Relaxed structures from a DFT study of these cases:
- Al on In's site with added H near the interface of amorphous HfO2 on amorphous In2O3
- Al on In's site near the interface of amorphous HfO2 on amorphous In2O3

They can include metastable forms and reference structures, such as a clean host or a free molecule. Learned potentials proposed many of the starting structures, and made any amorphous part.

A periodic cell (AlHHf40In51O158, charge +1), relaxed in r2SCAN:
251
Lattice="11 0 0 0 11 0 0 0 26.2338" pbc="T T T"
O 10.887 9.505 0.008
Hf 7.713 8.145 0.208
Hf 5.547 5.503 0.308
O 9.521 7.172 0.282
O 5.831 9.486 0.266
O 10.968 4.589 0.424
O 3.862 6.474 0.529
In 9.833 0.243 0.639
O 1.06 0.859 0.567
In 1.784 5.715 0.615
O 7.728 0.884 0.754
O 2.71 3.701 0.995
O 2.785 9.705 1.11
In 5.721 0.369 1.39
In 0.756 2.92 1.401
In 4.299 8.313 1.412
O 3.779 1.304 1.596
O 6.48 7.213 1.644
O 8.658 9.36 1.663
O 9.896 2.008 1.893
In 10.712 8.348 1.884
In 7.92 2.884 2.042
O 5.567 4.633 2.093
O 1.51 7.295 2.1
In 2.119 0.182 2.439
O 6.094 2.044 2.65
In 4.18 3.099 2.699
O 1.012 4.808 2.905
O 8.22 4.72 3.113
O 0.184 10.225 3.055
O 5.606 10.201 3.239
O 1.372 1.99 3.292
In 7.462 9.208 3.314
O 4.248 7.521 3.407
In 6.444 5.974 3.452
In 10.14 5.375 3.61
O 10.019 7.496 3.745
In 2.353 6.475 3.809
In 10.291 1.463 3.912
O 8.246 1.996 4.107
O 3.498 4.535 4.187
O 7.12 7.613 4.498
O 2.67 10.585 4.497
In 6.336 0.974 4.577
O 4.349 2.024 4.666
In 1.56 3.647 4.666
O 10.416 3.461 4.755
In 4.234 9.071 4.858
In 0.778 9.608 4.999
O 7.872 10.428 4.951
O 2.232 8.086 5.311
O 6.396 5.05 5.43
In 8.277 3.645 5.458
O 1.283 5.627 5.594
In 8.914 7.572 5.625
O 10.724 0.507 5.698
O 9.228 5.546 5.696
In 4.79 3.738 5.83
In 3.192 0.898 6.119
O 6.688 2.431 6.235
O 5.085 10.701 6.181
O 1.84 2.595 6.447
O 10.345 8.935 6.451
O 4.616 7.925 6.663
In 8.984 10.628 6.652
In 10.756 5.028 7.037
In 2.63 6.794 7.031
In 6.027 6.355 7.174
O 7.585 7.92 7.205
O 4.177 5.214 7.26
In 0.319 1.649 7.531
O 4.19 2.325 7.515
O 9.67 3.177 7.453
O 1.895 10.916 7.638
In 6.023 1.415 7.91
In 5.762 9.361 7.854
O 7.426 10.813 8.091
O 1.575 5.113 8.164
O 10.149 0.133 8.397
O 10.11 6.553 8.359
In 2.973 3.683 8.54
In 0.3 9.269 8.462
O 7.293 5.202 8.637
O 1.714 7.81 8.64
In 8.276 7.238 9.127
O 5.975 7.72 9.145
O 4.773 10.961 9.071
O 1.505 2.208 9.366
In 8.715 3.582 9.35
In 2.767 0.467 9.51
O 6.61 2.417 9.649
O 9.602 8.942 9.747
In 0.723 6.117 9.769
In 8.654 10.871 10.04
O 10.463 4.419 10.058
O 4.042 4.234 10.192
In 6.041 4.492 10.216
O 9.309 1.868 10.58
O 1.417 10.137 10.581
In 5.593 0.863 10.931
O 6.774 10.075 10.924
In 0.33 2.846 11.101
O 7.954 7.396 11.224
O 3.565 7.466 11.231
In 5.682 8.058 11.19
H 0.999 10.799 11.168
O 7.848 4.293 11.341
O 3.581 1.183 11.351
O 1.667 4.8 11.532
O 0.45 7.243 11.488
O 5.747 5.953 11.72
In 9.704 8.393 11.883
In 3.673 5.439 11.976
In 2.008 8.562 11.977
O 9.211 10.456 12.173
In 8.315 2.585 12.445
O 6.73 1.238 12.567
O 0.741 1.303 12.638
In 7.672 5.924 12.737
O 10.258 3.628 12.885
In 0.184 5.496 12.913
In 3.052 2.266 13.094
O 4.532 3.695 13.089
O 5.856 8.703 13.209
In 7.262 10.285 13.22
O 0.215 9.315 13.314
Al 10.457 0.027 13.41
O 9.532 6.837 13.408
O 3.157 9.061 13.583
O 9.31 1.42 13.971
O 1.685 3.713 14.111
O 3.981 6.081 14.133
O 7.278 3.487 14.195
O 3.6 0.965 14.607
Hf 0.126 2.534 14.57
O 6.72 6.022 14.57
O 0.804 6.366 14.694
Hf 4.558 8.077 14.735
O 8.745 9.246 14.681
Hf 5.446 4.287 14.796
In 2.174 10.393 14.808
O 0.364 0.422 15.021
O 6.898 0.309 15.149
Hf 10.434 8.023 15.14
Hf 2.458 5.476 15.502
Hf 7.947 2.149 15.601
O 9.747 3.551 15.646
O 1.218 8.747 15.71
O 3.617 3.834 15.899
O 6.193 8.405 15.871
O 3.846 9.714 16.079
Hf 4.915 0.574 16.186
O 5.911 2.565 16.229
O 9.26 6.503 16.245
O 3.36 7.123 16.332
O 0.966 2.306 16.528
Hf 7.177 6.807 16.455
Hf 8.076 10.029 16.489
O 9.131 0.789 16.594
O 5.728 5.328 16.697
O 10.061 9.344 16.895
Hf 9.422 4.694 17.256
O 1.722 4.998 17.325
Hf 0.078 0.709 17.397
O 8.052 3.202 17.436
Hf 2.301 8.487 17.384
O 6.245 10.683 17.477
O 3.682 1.137 17.628
Hf 2.582 3.083 17.625
O 7.861 8.329 17.767
O 1.533 10.38 17.844
Hf 6.261 3.955 17.993
O 0.675 7.453 18.119
O 7.68 5.58 18.235
O 4.408 3.422 18.531
O 10.615 4.41 18.769
Hf 9.939 8.584 18.816
O 8.488 10.346 18.816
O 1.502 1.644 18.934
O 10.091 1.524 19.027
Hf 6.575 9.646 19.127
O 3.176 9.018 19.203
Hf 2.931 0.125 19.369
Hf 1.209 5.797 19.356
O 5.842 7.807 19.369
O 3.146 6.252 19.543
O 2.139 3.865 19.613
O 9.072 7.157 19.902
O 4.97 10.691 19.91
Hf 0.251 2.896 20.124
O 6.146 4.44 20.067
Hf 7.157 6.37 20.205
O 10.52 9.872 20.237
Hf 8.948 0.569 20.423
Hf 4.1 3.642 20.507
Hf 4.032 7.634 20.511
O 7.216 1.772 20.586
O 0.518 7.393 20.637
O 3.677 1.678 20.771
O 7.194 10.216 21.056
O 0.298 4.884 21.168
O 1.94 10.724 21.209
O 9.595 2.454 21.333
O 8.436 5.107 21.295
Hf 5.633 0.751 21.53
O 5.491 6.616 21.509
Hf 0.863 9.066 21.725
Hf 7.458 3.46 21.83
Hf 9.912 6.505 21.835
O 1.101 2.439 21.986
O 3.209 4.698 21.961
O 7.808 7.572 21.985
O 2.797 8.027 22.049
O 5.383 2.83 22.137
O 9.341 0.092 22.369
O 10.023 8.498 22.632
O 4.268 10.906 22.729
Hf 2.486 1.044 22.815
Hf 8.055 9.534 22.879
Hf 1.334 4.425 23.011
O 6.475 4.755 23.205
O 0.651 6.432 23.204
Hf 10.245 1.755 23.281
Hf 6.509 6.777 23.377
O 6.796 0.301 23.514
O 8.231 2.756 23.512
Hf 4.449 4.384 23.603
O 6.173 8.81 23.647
O 0.832 0.569 23.829
O 3.003 2.808 23.805
O 1.165 9.01 23.82
O 9.209 6.264 23.899
O 10.775 3.625 24.004
O 4.585 6.417 23.987
Hf 2.635 7.289 24.02
O 2.514 5.212 24.488
Hf 5.043 10.293 24.538
Hf 10.476 7.855 24.684
O 8.595 9.002 24.796
O 3.157 0.429 24.867
O 3.528 8.905 24.92
O 9.37 1.096 25.019
Hf 7.445 1.753 25.1
In 9.408 4.711 25.302
O 6.901 6.549 25.427
O 4.976 3.884 25.51
Hf 1.786 10.097 25.538
O 5.495 1.129 25.578
O 1.272 7.344 25.61
In 3.543 2.251 25.872
O 7.851 3.581 26.185

A periodic cell (AlHHf40In51O158, charge +1), relaxed in r2SCAN:
251
Lattice="11 0 0 0 11 0 0 0 26.2338" pbc="T T T"
O 10.879 9.499 0.015
Hf 7.714 8.142 0.211
Hf 5.572 5.488 0.324
O 9.516 7.147 0.259
O 5.826 9.471 0.262
O 10.978 4.593 0.448
O 3.885 6.458 0.535
In 9.827 0.244 0.612
O 1.07 0.844 0.566
In 1.799 5.718 0.614
O 7.731 0.884 0.738
O 2.726 3.695 0.993
O 2.789 9.699 1.103
In 5.737 0.352 1.39
In 0.778 2.91 1.398
In 4.297 8.303 1.407
O 3.797 1.291 1.596
O 6.52 7.187 1.646
O 8.677 9.352 1.657
O 9.92 1.991 1.871
In 10.739 8.356 1.897
In 7.947 2.868 2.038
O 5.59 4.619 2.105
O 1.536 7.298 2.104
In 2.143 0.168 2.445
O 6.118 2.032 2.637
In 4.202 3.083 2.704
O 1.061 4.811 2.909
O 8.259 4.701 3.101
O 0.221 10.211 3.095
O 5.658 10.183 3.235
O 1.405 1.981 3.281
In 7.509 9.175 3.325
O 4.277 7.514 3.394
In 6.498 5.952 3.452
In 10.176 5.355 3.597
O 10.018 7.469 3.718
In 2.385 6.465 3.813
In 10.328 1.415 3.89
O 8.289 1.963 4.076
O 3.531 4.524 4.195
O 7.157 7.587 4.516
O 2.732 10.567 4.488
In 6.387 0.952 4.55
O 4.391 2.008 4.653
O 10.447 3.43 4.707
In 1.587 3.635 4.668
In 4.287 9.049 4.855
O 7.939 10.403 4.947
In 0.857 9.613 5.054
O 2.298 8.063 5.327
In 8.351 3.608 5.448
O 6.449 5.019 5.416
O 1.32 5.611 5.608
In 8.979 7.552 5.628
O 10.782 0.503 5.697
O 9.289 5.523 5.699
In 4.833 3.721 5.821
In 3.25 0.887 6.111
O 6.747 2.413 6.193
O 5.163 10.691 6.154
O 1.897 2.591 6.441
O 10.417 8.9 6.472
In 9.068 10.586 6.64
O 4.691 7.896 6.66
In 2.686 6.746 7.039
In 10.806 5.024 7.072
In 6.104 6.322 7.135
O 7.638 7.892 7.2
O 4.247 5.191 7.281
O 9.722 3.155 7.424
In 0.395 1.631 7.531
O 4.261 2.316 7.483
O 1.968 10.899 7.584
In 6.075 1.361 7.827
In 5.844 9.324 7.814
O 7.504 10.786 8.076
O 1.632 5.073 8.188
O 10.23 0.105 8.379
O 10.153 6.545 8.387
In 3.027 3.631 8.539
O 7.323 5.197 8.634
O 1.781 7.736 8.648
In 0.4 9.251 8.57
O 4.852 10.89 9.011
In 8.319 7.232 9.149
O 6.09 7.75 9.183
In 8.757 3.568 9.317
O 1.588 2.165 9.361
In 2.76 0.335 9.54
O 6.677 2.394 9.557
In 0.775 6.101 9.801
O 9.616 8.909 9.778
O 10.518 4.399 9.994
In 8.774 10.896 9.965
O 4.076 4.109 10.246
In 6.066 4.456 10.192
O 1.371 10.045 10.44
O 9.356 1.887 10.551
In 5.737 0.812 10.776
O 7.055 10.12 11.045
In 0.431 2.91 11.082
O 3.671 7.378 11.15
In 5.766 7.949 11.21
O 3.75 0.935 11.298
O 7.875 4.261 11.294
O 7.987 7.351 11.292
O 1.686 4.836 11.543
O 0.523 7.258 11.54
H 10.787 10.707 11.595
In 2.155 8.604 11.697
O 5.788 5.864 11.763
In 9.749 8.339 11.911
In 3.693 5.407 11.993
O 9.876 10.646 11.961
In 8.348 2.569 12.406
O 6.646 1.335 12.534
O 1.178 1.775 12.712
In 7.725 5.805 12.787
In 3.223 2.11 12.917
O 10.221 3.655 12.864
In 0.265 5.497 13.022
O 4.457 3.693 13.142
O 5.673 8.773 13.137
In 6.95 10.393 13.269
O 9.535 6.77 13.454
O 3.003 8.962 13.541
O 10.979 9.157 13.566
Al 10.035 10.744 13.859
O 9.248 1.42 13.96
O 7.259 3.529 14.171
O 3.969 6.103 14.169
O 1.467 4.081 14.312
O 8.643 9.697 14.424
Hf 0.167 2.574 14.484
O 3.579 0.941 14.584
O 6.686 6.036 14.583
Hf 4.48 8.123 14.75
In 2.115 10.392 14.722
Hf 5.411 4.317 14.819
O 0.817 6.495 14.819
O 0.317 0.436 14.974
O 6.758 0.409 15.175
Hf 10.497 7.951 15.172
Hf 7.923 2.204 15.599
Hf 2.447 5.496 15.55
O 9.712 3.513 15.659
O 6.285 8.485 15.725
O 1.196 8.859 15.799
O 3.577 3.837 15.927
O 3.831 9.752 16.028
Hf 4.838 0.627 16.197
O 5.877 2.636 16.233
O 9.148 6.464 16.242
O 3.361 7.207 16.37
O 0.986 2.317 16.484
Hf 7.117 6.815 16.469
Hf 7.934 10.049 16.463
O 9.079 0.768 16.559
O 5.662 5.359 16.719
O 9.865 9.219 16.757
Hf 9.379 4.682 17.25
Hf 0.051 0.798 17.394
O 1.711 5.04 17.376
Hf 2.249 8.515 17.43
O 8.007 3.206 17.458
O 6.168 10.697 17.48
Hf 2.544 3.124 17.645
O 3.609 1.154 17.652
O 7.735 8.35 17.783
O 1.4 10.403 17.925
Hf 6.216 3.977 18.008
O 0.602 7.485 18.116
O 7.627 5.589 18.25
O 4.373 3.425 18.554
O 10.583 4.433 18.767
Hf 9.846 8.614 18.768
O 8.444 10.373 18.767
O 1.45 1.704 18.932
O 10.042 1.566 19.012
Hf 6.523 9.675 19.142
O 3.14 9.079 19.224
Hf 2.875 0.168 19.398
Hf 1.165 5.826 19.372
O 5.787 7.843 19.384
O 3.091 6.323 19.525
O 2.109 3.905 19.647
O 9.039 7.191 19.882
O 4.932 10.732 19.926
Hf 0.209 2.935 20.138
O 6.101 4.46 20.083
Hf 7.118 6.394 20.206
O 10.44 9.871 20.224
Hf 8.921 0.578 20.41
Hf 4.063 3.654 20.529
Hf 3.992 7.67 20.522
O 7.184 1.787 20.581
O 0.496 7.4 20.662
O 3.618 1.699 20.801
O 7.182 10.233 21.047
O 0.252 4.9 21.182
O 1.871 10.761 21.216
O 9.559 2.468 21.327
O 8.405 5.128 21.276
O 5.455 6.644 21.507
Hf 5.612 0.77 21.55
Hf 0.814 9.089 21.723
Hf 7.428 3.479 21.821
Hf 9.878 6.522 21.837
O 1.063 2.466 22
O 3.181 4.73 21.973
O 7.784 7.586 21.979
O 5.354 2.838 22.145
O 2.758 8.064 22.055
O 9.322 0.11 22.36
O 9.995 8.513 22.634
O 4.234 10.911 22.728
Hf 2.458 1.063 22.827
Hf 8.04 9.549 22.879
Hf 1.304 4.442 23.027
O 6.445 4.775 23.19
O 0.625 6.445 23.219
Hf 10.22 1.779 23.276
Hf 6.48 6.794 23.374
O 6.769 0.318 23.498
O 8.199 2.765 23.498
Hf 4.423 4.404 23.614
O 6.157 8.828 23.636
O 0.804 0.595 23.839
O 2.98 2.825 23.812
O 1.136 9.029 23.821
O 9.187 6.274 23.889
O 10.744 3.647 24.02
O 4.556 6.438 23.975
Hf 2.612 7.307 24.015
O 2.494 5.225 24.503
Hf 5.024 10.3 24.534
Hf 10.466 7.863 24.683
O 8.583 9.014 24.796
O 3.142 0.439 24.865
O 3.514 8.915 24.913
O 9.346 1.109 25.005
Hf 7.429 1.778 25.098
In 9.409 4.761 25.34
O 6.883 6.562 25.416
O 4.985 3.884 25.505
Hf 1.777 10.103 25.544
O 5.49 1.125 25.578
O 1.268 7.36 25.617
In 3.551 2.249 25.876
O 7.847 3.601 26.188

A periodic cell (AlHHf40In51O158, charge +1), relaxed in r2SCAN:
251
Lattice="11 0 0 0 11 0 0 0 26.2338" pbc="T T T"
O 10.894 9.509 0.017
Hf 7.714 8.165 0.202
O 5.84 9.499 0.249
Hf 5.527 5.521 0.301
O 9.516 7.171 0.268
O 10.966 4.604 0.46
O 3.853 6.503 0.542
In 9.834 0.249 0.613
O 1.079 0.857 0.565
O 7.734 0.896 0.739
In 1.777 5.741 0.659
O 2.717 3.717 0.993
O 2.803 9.705 1.11
In 5.732 0.381 1.377
In 0.777 2.92 1.401
In 4.331 8.333 1.438
O 3.789 1.314 1.587
O 8.673 9.378 1.65
O 6.493 7.253 1.667
O 9.921 2.003 1.865
In 10.705 8.369 1.904
In 7.945 2.877 2.033
O 5.559 4.656 2.086
O 1.493 7.32 2.14
In 2.142 0.181 2.439
O 6.106 2.061 2.63
In 4.184 3.109 2.695
O 1.049 4.827 2.919
O 8.22 4.701 3.138
O 0.206 10.23 3.097
O 5.633 10.184 3.199
O 1.4 1.993 3.292
In 7.48 9.166 3.299
O 4.25 7.517 3.417
In 6.449 5.969 3.455
In 10.155 5.357 3.597
O 9.908 7.454 3.682
In 2.36 6.483 3.84
In 10.319 1.419 3.88
O 8.28 1.955 4.064
O 3.509 4.539 4.199
In 6.372 0.954 4.53
O 7.067 7.616 4.531
O 2.731 10.578 4.471
O 4.377 2.028 4.635
O 10.424 3.438 4.689
In 1.563 3.651 4.688
In 4.282 9.062 4.866
O 7.914 10.397 4.923
In 0.855 9.651 5.055
O 2.262 8.087 5.348
In 8.332 3.616 5.43
O 6.427 5.043 5.426
O 1.286 5.625 5.633
In 8.893 7.532 5.6
O 10.752 0.503 5.696
O 9.276 5.519 5.746
In 4.821 3.737 5.811
In 3.247 0.914 6.085
O 5.168 10.706 6.129
O 6.735 2.419 6.172
O 10.34 8.887 6.383
O 1.861 2.617 6.473
In 9.018 10.61 6.625
O 4.655 7.916 6.668
In 10.78 5.018 7.129
In 2.668 6.78 7.059
In 6.051 6.324 7.165
O 7.618 7.877 7.233
O 4.206 5.2 7.27
O 9.707 3.116 7.422
In 0.371 1.563 7.544
O 4.257 2.335 7.462
O 1.977 10.924 7.519
In 6.058 1.349 7.794
In 5.832 9.307 7.847
O 7.481 10.781 8.078
O 1.628 5.114 8.204
O 10.204 6.682 8.392
In 0.106 8.937 8.433
O 10.221 10.979 8.388
In 2.984 3.614 8.508
O 7.325 5.162 8.626
O 1.782 7.812 8.689
O 4.799 10.892 8.938
In 8.256 7.151 9.172
O 5.982 7.648 9.155
In 8.716 3.471 9.317
In 2.754 0.301 9.44
O 1.551 2.129 9.356
O 6.663 2.377 9.534
In 0.807 6.081 9.846
O 9.522 8.869 9.825
O 10.489 4.382 9.895
In 8.713 10.821 10.047
O 4.035 4.12 10.213
In 6.036 4.439 10.181
O 9.371 1.802 10.576
O 1.404 10.083 10.639
In 5.672 0.787 10.747
O 6.789 10.004 10.875
In 0.408 2.921 11.068
O 3.686 0.962 11.218
In 5.678 7.964 11.201
H 0.988 10.762 11.198
O 7.846 4.217 11.286
O 7.92 7.283 11.269
O 3.544 7.404 11.261
O 1.636 4.821 11.546
O 0.413 7.216 11.536
O 5.734 5.855 11.735
In 9.641 8.316 11.948
In 3.661 5.388 11.992
In 1.984 8.511 12.012
O 9.121 10.387 12.231
In 8.325 2.523 12.408
O 6.657 1.26 12.473
O 1.167 1.733 12.682
O 10.207 3.616 12.827
In 7.673 5.783 12.774
In 3.219 2.078 12.896
In 0.187 5.475 13.05
O 4.439 3.674 13.127
O 5.807 8.695 13.187
In 7.113 10.321 13.165
O 0.118 9.207 13.418
O 9.485 6.777 13.479
O 3.12 9.045 13.611
Al 10.024 10.69 13.819
O 9.277 1.401 13.971
O 7.245 3.499 14.146
O 3.984 6.08 14.169
O 1.427 4.076 14.316
Hf 0.159 2.529 14.487
O 3.631 0.954 14.585
O 6.699 6.015 14.595
O 0.849 6.573 14.722
O 8.868 9.498 14.675
Hf 5.398 4.304 14.816
Hf 4.545 8.095 14.772
In 2.164 10.435 14.793
O 0.317 0.4 14.958
O 6.865 0.329 15.131
Hf 10.502 8.033 15.205
Hf 2.425 5.502 15.524
Hf 7.94 2.186 15.582
O 9.724 3.525 15.624
O 6.272 8.448 15.809
O 1.227 8.862 15.79
O 3.582 3.848 15.907
O 3.863 9.741 16.084
Hf 4.906 0.599 16.191
O 5.897 2.597 16.217
O 9.235 6.507 16.263
O 3.376 7.179 16.361
O 0.993 2.263 16.475
Hf 7.167 6.809 16.474
Hf 8.035 10.06 16.534
O 9.108 0.805 16.59
O 5.697 5.343 16.718
O 10.034 9.361 16.933
Hf 9.417 4.682 17.233
O 1.694 5.018 17.346
Hf 0.066 0.727 17.406
O 8.033 3.213 17.43
Hf 2.316 8.518 17.425
O 6.23 10.71 17.489
O 3.658 1.154 17.627
Hf 2.561 3.099 17.619
O 7.829 8.342 17.785
O 1.505 10.399 17.918
Hf 6.245 3.967 18.003
O 0.666 7.474 18.11
O 7.667 5.583 18.243
O 4.389 3.431 18.533
O 10.595 4.418 18.764
Hf 9.942 8.6 18.845
O 8.461 10.37 18.816
O 1.482 1.684 18.927
O 10.078 1.542 19.023
O 3.193 9.055 19.234
Hf 6.551 9.669 19.152
Hf 2.919 0.161 19.386
Hf 1.19 5.815 19.353
O 5.823 7.83 19.387
O 3.122 6.291 19.532
O 2.126 3.893 19.622
O 9.06 7.168 19.905
O 4.967 10.746 19.911
Hf 0.237 2.921 20.126
O 6.125 4.458 20.07
Hf 7.146 6.386 20.203
O 10.489 9.901 20.261
Hf 8.937 0.59 20.426
Hf 4.08 3.66 20.508
Hf 4.018 7.643 20.531
O 7.204 1.793 20.587
O 0.495 7.432 20.626
O 3.646 1.704 20.792
O 7.184 10.235 21.064
O 0.281 4.913 21.166
O 1.919 10.747 21.215
O 9.585 2.476 21.328
O 8.42 5.129 21.299
Hf 5.627 0.777 21.546
O 5.483 6.628 21.52
Hf 0.852 9.089 21.742
Hf 7.446 3.48 21.831
Hf 9.896 6.528 21.839
O 1.087 2.468 21.992
O 3.201 4.728 21.96
O 7.802 7.594 21.984
O 5.372 2.849 22.14
O 2.778 8.04 22.061
O 9.326 0.12 22.374
O 10.015 8.52 22.641
O 4.256 10.914 22.725
Hf 2.478 1.064 22.819
Hf 8.051 9.554 22.884
Hf 1.322 4.449 23.013
O 6.469 4.769 23.212
O 0.636 6.453 23.208
Hf 10.24 1.783 23.277
Hf 6.515 6.788 23.382
O 6.784 0.32 23.507
O 8.224 2.769 23.503
Hf 4.44 4.404 23.602
O 6.176 8.822 23.651
O 0.822 0.589 23.825
O 2.999 2.826 23.805
O 1.159 9.024 23.834
O 9.188 6.285 23.898
O 10.766 3.654 24.015
O 4.588 6.433 24.005
Hf 2.632 7.302 24.035
O 2.511 5.227 24.483
Hf 5.04 10.306 24.535
Hf 10.475 7.871 24.69
O 8.6 9.031 24.802
O 3.153 0.443 24.863
O 3.529 8.921 24.916
O 9.366 1.117 25.009
Hf 7.443 1.779 25.097
In 9.415 4.753 25.328
O 6.893 6.566 25.438
O 4.975 3.9 25.507
O 5.494 1.146 25.57
O 1.269 7.347 25.621
Hf 1.796 10.107 25.55
In 3.547 2.263 25.869
O 7.862 3.597 26.184

A periodic cell (AlHHf40In51O158, charge +1), relaxed in r2SCAN:
251
Lattice="11 0 0 0 11 0 0 0 26.2338" pbc="T T T"
O 10.886 9.504 0.011
Hf 7.719 8.146 0.205
Hf 5.575 5.494 0.306
O 9.523 7.165 0.272
O 5.834 9.481 0.26
O 10.966 4.588 0.428
O 3.882 6.457 0.523
In 9.827 0.244 0.629
O 1.06 0.846 0.572
In 1.796 5.702 0.576
O 7.726 0.891 0.744
O 2.71 3.692 0.989
O 2.78 9.69 1.115
In 5.722 0.363 1.384
In 0.757 2.912 1.399
In 4.305 8.305 1.383
O 3.776 1.29 1.59
O 6.503 7.194 1.629
O 8.669 9.37 1.648
O 9.903 1.999 1.89
In 10.726 8.35 1.886
In 7.927 2.872 2.034
O 5.581 4.622 2.089
O 1.507 7.264 2.078
In 2.12 0.164 2.449
O 6.1 2.036 2.64
In 4.192 3.086 2.683
O 1.014 4.777 2.899
O 8.215 4.694 3.149
O 0.193 10.204 3.087
O 5.627 10.19 3.219
O 1.364 1.967 3.29
In 7.49 9.211 3.307
In 6.425 5.983 3.446
O 4.27 7.5 3.377
In 10.149 5.365 3.589
O 9.986 7.474 3.704
In 2.371 6.454 3.774
In 10.294 1.434 3.918
O 8.26 1.971 4.076
O 3.507 4.53 4.162
O 7.101 7.623 4.486
O 2.682 10.568 4.493
In 6.348 0.95 4.556
O 4.344 2.013 4.633
In 1.582 3.614 4.644
O 10.425 3.452 4.769
In 4.243 9.052 4.827
O 7.913 10.413 4.95
In 0.799 9.602 5.051
O 2.244 8.056 5.272
In 8.27 3.656 5.392
O 6.391 5.053 5.414
O 1.304 5.601 5.564
In 8.904 7.573 5.592
O 10.73 0.495 5.717
O 9.25 5.551 5.688
In 4.8 3.723 5.797
In 3.213 0.884 6.111
O 5.112 10.683 6.116
O 6.71 2.425 6.183
O 1.847 2.586 6.442
O 10.352 8.885 6.48
O 4.598 7.907 6.641
In 9.022 10.585 6.667
In 10.804 4.949 6.954
In 2.612 6.742 6.991
O 4.156 5.193 7.237
In 5.999 6.338 7.162
O 7.582 7.88 7.184
O 4.233 2.333 7.439
O 9.712 3.155 7.472
In 0.346 1.631 7.551
O 1.894 10.896 7.578
In 5.739 9.342 7.81
In 6.054 1.406 7.852
O 7.426 10.764 8.063
O 1.553 5.036 8.167
O 10.151 0.128 8.444
In 3.006 3.641 8.502
O 1.529 7.643 8.519
O 7.161 5.169 8.631
O 9.851 6.05 8.57
In 0.402 9.345 8.579
O 4.76 10.925 8.947
In 8.192 7.23 9.129
O 5.966 7.711 9.123
In 8.872 3.954 9.28
O 1.611 2.143 9.388
In 2.74 0.313 9.549
O 6.5 2.368 9.628
O 9.589 8.821 9.693
In 0.688 6.055 9.784
In 8.575 10.671 9.995
O 3.982 4.162 10.243
O 10.682 4.195 10.154
In 6.007 4.371 10.229
H 10.025 1.621 10.26
O 9.082 1.766 10.416
O 1.411 9.973 10.393
In 5.652 0.797 10.792
O 6.732 9.991 10.883
O 7.932 7.37 11.245
O 3.597 7.462 11.209
In 5.68 8.011 11.183
O 3.695 0.934 11.331
In 0.872 3.026 11.258
O 7.91 4.279 11.261
O 0.449 7.217 11.497
O 1.73 4.931 11.662
O 5.775 5.888 11.712
In 2.015 8.621 11.842
In 9.713 8.339 11.884
In 3.715 5.485 12.021
O 9.127 10.389 12.172
In 8.361 2.591 12.42
O 6.729 1.262 12.477
O 1.326 1.758 12.824
O 10.28 3.583 12.849
In 7.678 5.875 12.75
In 3.383 2.086 13.006
O 4.537 3.724 13.116
In 0.188 5.506 13.077
O 5.813 8.716 13.196
In 7.143 10.323 13.195
O 9.499 6.806 13.448
O 0.103 9.216 13.422
O 3.092 9.025 13.559
Al 10.03 10.699 13.788
O 9.291 1.404 13.953
O 7.272 3.498 14.157
O 4.006 6.107 14.175
O 1.418 4.106 14.361
Hf 0.178 2.534 14.521
O 3.671 0.916 14.637
O 6.732 6.017 14.597
O 8.848 9.536 14.655
In 2.15 10.429 14.725
Hf 5.444 4.325 14.836
O 0.837 6.579 14.771
Hf 4.532 8.129 14.762
O 0.316 0.401 14.96
O 6.867 0.343 15.156
Hf 10.511 8.057 15.191
Hf 2.441 5.51 15.532
Hf 7.952 2.186 15.594
O 9.731 3.524 15.646
O 6.275 8.457 15.806
O 1.231 8.89 15.784
O 3.601 3.847 15.897
O 3.854 9.741 16.08
Hf 4.924 0.588 16.229
O 5.914 2.606 16.233
O 9.228 6.514 16.256
O 3.386 7.19 16.364
O 1.016 2.262 16.49
Hf 7.169 6.825 16.481
Hf 8.043 10.063 16.537
O 9.12 0.806 16.596
O 5.71 5.354 16.728
O 10.029 9.347 16.919
Hf 9.421 4.697 17.237
Hf 0.077 0.733 17.414
O 8.045 3.217 17.444
O 1.73 5.02 17.36
Hf 2.324 8.537 17.408
O 6.244 10.698 17.512
Hf 2.579 3.103 17.626
O 3.673 1.153 17.657
O 7.835 8.347 17.792
O 1.491 10.399 17.946
Hf 6.26 3.972 18.013
O 0.682 7.476 18.104
O 7.676 5.589 18.252
O 4.402 3.439 18.539
O 10.612 4.426 18.759
Hf 9.959 8.6 18.842
O 8.48 10.37 18.821
O 1.491 1.689 18.935
O 10.085 1.546 19.029
O 3.199 9.055 19.225
Hf 6.572 9.659 19.166
Hf 1.207 5.819 19.349
Hf 2.923 0.16 19.396
O 5.833 7.824 19.381
O 3.14 6.278 19.549
O 2.137 3.891 19.63
O 9.067 7.176 19.907
O 4.974 10.727 19.929
Hf 0.243 2.927 20.128
O 6.138 4.454 20.081
Hf 7.156 6.385 20.206
O 10.497 9.902 20.267
Hf 8.948 0.589 20.432
Hf 4.087 3.664 20.513
Hf 4.027 7.652 20.521
O 7.21 1.791 20.594
O 0.501 7.434 20.618
O 3.661 1.705 20.793
O 7.198 10.238 21.073
O 0.289 4.913 21.166
O 1.924 10.751 21.223
O 9.589 2.476 21.336
O 8.433 5.127 21.299
Hf 5.632 0.777 21.549
O 5.487 6.629 21.51
Hf 0.857 9.09 21.736
Hf 7.454 3.481 21.833
Hf 9.908 6.525 21.834
O 1.094 2.466 21.993
O 3.205 4.725 21.972
O 7.806 7.593 21.987
O 5.377 2.849 22.15
O 2.788 8.053 22.052
O 9.334 0.118 22.383
O 10.021 8.517 22.64
O 4.26 10.92 22.733
Hf 2.478 1.064 22.824
Hf 8.059 9.551 22.888
Hf 1.328 4.446 23.01
O 6.472 4.773 23.208
O 0.661 6.459 23.191
Hf 10.242 1.782 23.285
Hf 6.499 6.796 23.371
O 6.791 0.322 23.518
O 8.226 2.777 23.516
Hf 4.449 4.396 23.607
O 6.173 8.828 23.645
O 0.823 0.595 23.836
O 3.001 2.823 23.809
O 1.164 9.033 23.825
O 9.22 6.279 23.895
O 10.768 3.655 24.005
O 4.575 6.431 23.979
Hf 2.633 7.305 24.016
O 2.504 5.224 24.501
Hf 5.038 10.303 24.537
Hf 10.478 7.869 24.684
O 8.598 9.02 24.802
O 3.15 0.435 24.868
O 3.53 8.912 24.927
O 9.366 1.124 25.024
Hf 7.439 1.771 25.099
In 9.404 4.738 25.312
O 6.906 6.558 25.411
O 4.982 3.883 25.506
Hf 1.785 10.103 25.549
O 5.49 1.133 25.579
O 1.275 7.357 25.605
In 3.546 2.252 25.87
O 7.839 3.608 26.192
